Relaxed structures: Au10In3 with Fe on 2 of 20 Au sites and Pb on 2 of 6 In sites

The cell and atoms relaxed within their starting symmetry. The learned potential PET-MAD chose the sites of any additives.

The crystal (Au18Fe2In4Pb2), relaxed in r2SCAN:
{"group": "Pm", "cell": {"a": 10.911, "b": 4.528, "c": 11.321, "beta": 118.03}, "sites": [["Au", "1a", 0.0787, 0, 0.891], ["Au", "1a", 0.1633, 0, 0.4628], ["Au", "1a", 0.3224, 0, 0.8133], ["Au", "1a", 0.4603, 0, 0.6536], ["Au", "1a", 0.464, 0, 0.3992], ["Au", "1a", 0.5856, 0, 0.056], ["Au", "1a", 0.716, 0, 0.353], ["Au", "1a", 0.8218, 0, 0.9441], ["Au", "1a", 0.9795, 0, 0.6032], ["Au", "1b", 0.0053, 0.5, 0.4591], ["Au", "1b", 0.3024, 0.5, 0.6409], ["Au", "1b", 0.3891, 0.5, 0.9982], ["Au", "1b", 0.5286, 0.5, 0.286], ["Au", "1b", 0.5538, 0.5, 0.5724], ["Au", "1b", 0.7459, 0.5, 0.2101], ["Au", "1b", 0.7915, 0.5, 0.5337], ["Au", "1b", 0.8897, 0.5, 0.8226], ["Au", "1b", 0.9498, 0.5, 0.108], ["Fe", "1a", 0.1218, 0, 0.1497], ["Fe", "1b", 0.1521, 0.5, 0.0437], ["In", "1a", 0.3562, 0, 0.1226], ["In", "1a", 0.7365, 0, 0.6633], ["In", "1a", 0.9064, 0, 0.237], ["In", "1b", 0.1249, 0.5, 0.7578], ["Pb", "1b", 0.246, 0.5, 0.3387], ["Pb", "1b", 0.6082, 0.5, 0.8799]]}
